Relaxed structures: Fm-3m BaTe(100) on Fm-3m NaF(100)

4 cells of BaTe(100) on 9 of NaF(100), with [01-1] along [011]; the film is strained by −2.9% and −2.9% in the plane and +0.8% along its normal. The learned potential PET-MAD placed the film on the substrate, for up to three pairs of terminations. DFT then relaxed up to 6 Å on each side of the interface, with the rest of the substrate held and the rest of the film rigid, and the same atoms of each slab alone.

The interface (24 Ba, 72 F, 72 Na and 24 Te atoms), relaxed in r2SCAN+rVV10:
192
Lattice="9.6432 0 0 0 9.6432 0 0 0 50.4" pbc="T T F"
Na 1.608 1.605 6.826
Na 4.822 1.605 6.826
Na 8.037 1.605 6.826
F 0.002 3.213 6.79
F 3.216 3.213 6.79
F 6.431 3.213 6.79
Na 1.608 4.819 6.826
Na 4.822 4.819 6.826
Na 8.037 4.819 6.826
F 0.002 6.427 6.79
F 3.216 6.427 6.79
F 6.431 6.427 6.79
Na 1.608 8.033 6.826
Na 4.822 8.033 6.826
Na 8.037 8.033 6.826
F 0.002 9.641 6.79
F 3.216 9.641 6.79
F 6.431 9.641 6.79
Na 0.006 0.003 9.101
Na 3.22 0.003 9.101
Na 6.435 0.003 9.101
F 1.615 1.611 9.107
F 4.829 1.611 9.107
F 8.044 1.611 9.107
Na 0.006 3.217 9.101
Na 3.22 3.217 9.101
Na 6.435 3.217 9.101
F 1.615 4.825 9.107
F 4.829 4.825 9.107
F 8.044 4.825 9.107
Na 0.006 6.432 9.101
Na 3.22 6.432 9.101
Na 6.435 6.432 9.101
F 1.615 8.04 9.107
F 4.829 8.04 9.107
F 8.044 8.04 9.107
F 0 0 11.395
F 3.214 0 11.395
F 6.429 0 11.395
Na 1.607 1.607 11.395
Na 4.822 1.607 11.395
Na 8.036 1.607 11.395
F 0 3.214 11.395
F 3.214 3.214 11.395
F 6.429 3.214 11.395
Na 1.607 4.822 11.395
Na 4.822 4.822 11.395
Na 8.036 4.822 11.395
F 0 6.429 11.395
F 3.214 6.429 11.395
F 6.429 6.429 11.395
Na 1.607 8.036 11.395
Na 4.822 8.036 11.395
Na 8.036 8.036 11.395
Na 0 0 13.668
Na 3.214 0 13.668
Na 6.429 0 13.668
F 1.607 1.607 13.668
F 4.822 1.607 13.668
F 8.036 1.607 13.668
Na 0 3.214 13.668
Na 3.214 3.214 13.668
Na 6.429 3.214 13.668
F 1.607 4.822 13.668
F 4.822 4.822 13.668
F 8.036 4.822 13.668
Na 0 6.429 13.668
Na 3.214 6.429 13.668
Na 6.429 6.429 13.668
F 1.607 8.036 13.668
F 4.822 8.036 13.668
F 8.036 8.036 13.668
F 0 0 15.941
F 3.214 0 15.941
F 6.429 0 15.941
Na 1.607 1.607 15.941
Na 4.822 1.607 15.941
Na 8.036 1.607 15.941
F 0 3.214 15.941
F 3.214 3.214 15.941
F 6.429 3.214 15.941
Na 1.607 4.822 15.941
Na 4.822 4.822 15.941
Na 8.036 4.822 15.941
F 0 6.429 15.941
F 3.214 6.429 15.941
F 6.429 6.429 15.941
Na 1.607 8.036 15.941
Na 4.822 8.036 15.941
Na 8.036 8.036 15.941
F 1.623 1.608 18.223
F 4.805 1.609 18.222
F 8.035 1.608 18.157
Na 0.013 3.23 18.206
Na 6.413 3.229 18.206
F 8.035 4.838 18.223
F 8.036 8.021 18.222
Na 0.014 9.629 18.206
Na 6.413 9.628 18.205
Na 3.213 3.228 18.253
F 1.624 4.84 18.266
F 4.804 4.84 18.264
Na 0.012 6.43 18.255
Na 3.214 6.43 18.267
Na 6.415 6.431 18.254
F 1.624 8.02 18.265
F 4.804 8.02 18.265
Na 3.214 9.631 18.255
Na 8.034 1.611 20.343
F 0.021 3.239 20.445
F 6.404 3.239 20.445
F 0.021 9.623 20.444
F 6.405 9.622 20.444
Na 1.618 1.61 20.498
Na 4.808 1.609 20.497
Na 8.035 4.836 20.497
Na 8.035 8.026 20.496
F 3.213 3.253 20.595
Na 1.607 4.825 20.624
Na 4.818 4.825 20.615
F 0.034 6.431 20.595
F 6.391 6.43 20.595
Na 1.607 8.037 20.623
Na 4.819 8.036 20.627
F 3.213 9.609 20.595
F 3.213 6.43 20.798
F 8.033 1.609 22.463
Na 6.504 0.08 22.7
Na 9.563 0.079 22.7
F 1.546 1.609 22.708
F 4.878 1.608 22.708
Na 6.502 3.139 22.702
Na 9.563 3.139 22.701
F 8.034 4.764 22.708
F 8.033 8.098 22.708
Na 3.211 0.098 22.967
Na 3.212 3.12 22.97
Na 6.522 6.43 22.968
Na 9.544 6.431 22.969
F 1.495 4.714 23.202
F 4.929 4.713 23.209
Na 3.213 6.432 23.178
F 1.496 8.148 23.199
F 4.928 8.146 23.199
Te 8.03 1.611 25.85
Te 3.209 1.611 25.994
Ba 0.83 4.053 25.986
Ba 5.588 4.053 25.987
Te 8.031 6.433 25.994
Ba 0.829 8.813 25.987
Ba 5.589 8.812 25.987
Te 3.208 6.433 26.237
Ba 3.207 1.609 29.519
Ba 8.028 1.61 29.47
Te 0.793 4.016 29.512
Te 5.622 4.017 29.513
Ba 8.029 6.431 29.518
Te 0.792 8.846 29.512
Te 5.622 8.846 29.512
Ba 3.207 6.431 29.611
Te 3.206 1.608 33.056
Te 8.027 1.608 33.056
Ba 0.795 4.019 33.056
Ba 5.617 4.019 33.056
Te 3.206 6.429 33.056
Te 8.027 6.429 33.056
Ba 0.795 8.84 33.056
Ba 5.617 8.84 33.056
Ba 3.206 1.608 36.594
Ba 8.027 1.608 36.594
Te 0.795 4.019 36.594
Te 5.617 4.019 36.594
Ba 3.206 6.429 36.594
Ba 8.027 6.429 36.594
Te 0.795 8.84 36.594
Te 5.617 8.84 36.594
Te 3.211 1.615 40.114
Te 8.033 1.615 40.114
Ba 0.8 4.024 40.135
Ba 5.621 4.024 40.135
Te 3.211 6.437 40.114
Te 8.033 6.437 40.114
Ba 0.8 8.846 40.135
Ba 5.621 8.846 40.135
Ba 3.212 1.612 43.56
Ba 8.034 1.612 43.56
Te 0.801 4.025 43.644
Te 5.623 4.025 43.644
Ba 3.212 6.434 43.56
Ba 8.034 6.434 43.56
Te 0.801 8.846 43.644
Te 5.623 8.846 43.644

The strained slab of Fm-3m BaTe(100) alone (24 Ba and 24 Te atoms), relaxed in r2SCAN+rVV10:
48
Lattice="9.6432 0 0 0 9.6432 0 0 0 30.72" pbc="T T F"
Te 3.208 1.609 6.541
Te 8.029 1.609 6.541
Te 3.208 6.43 6.541
Te 8.029 6.43 6.541
Ba 0.797 4.018 6.626
Ba 5.619 4.018 6.626
Ba 0.797 8.84 6.626
Ba 5.619 8.84 6.626
Ba 3.205 1.607 10.049
Ba 8.026 1.607 10.049
Ba 3.205 6.429 10.049
Ba 8.026 6.429 10.049
Te 0.794 4.019 10.071
Te 5.615 4.019 10.071
Te 0.794 8.841 10.071
Te 5.615 8.841 10.071
Te 3.202 1.603 13.591
Te 8.024 1.603 13.591
Ba 0.791 4.014 13.591
Ba 5.613 4.014 13.591
Te 3.202 6.425 13.591
Te 8.024 6.425 13.591
Ba 0.791 8.835 13.591
Ba 5.613 8.835 13.591
Ba 3.202 1.603 17.128
Ba 8.024 1.603 17.128
Te 0.791 4.014 17.128
Te 5.613 4.014 17.128
Ba 3.202 6.425 17.128
Ba 8.024 6.425 17.128
Te 0.791 8.835 17.128
Te 5.613 8.835 17.128
Te 3.207 1.61 20.648
Te 8.029 1.61 20.648
Te 3.207 6.432 20.648
Te 8.029 6.432 20.648
Ba 0.796 4.019 20.669
Ba 5.617 4.019 20.669
Ba 0.796 8.841 20.669
Ba 5.617 8.841 20.669
Ba 3.208 1.607 24.095
Ba 8.03 1.607 24.095
Ba 3.208 6.429 24.095
Ba 8.03 6.429 24.095
Te 0.797 4.02 24.179
Te 5.619 4.02 24.179
Te 0.797 8.841 24.179
Te 5.619 8.841 24.179
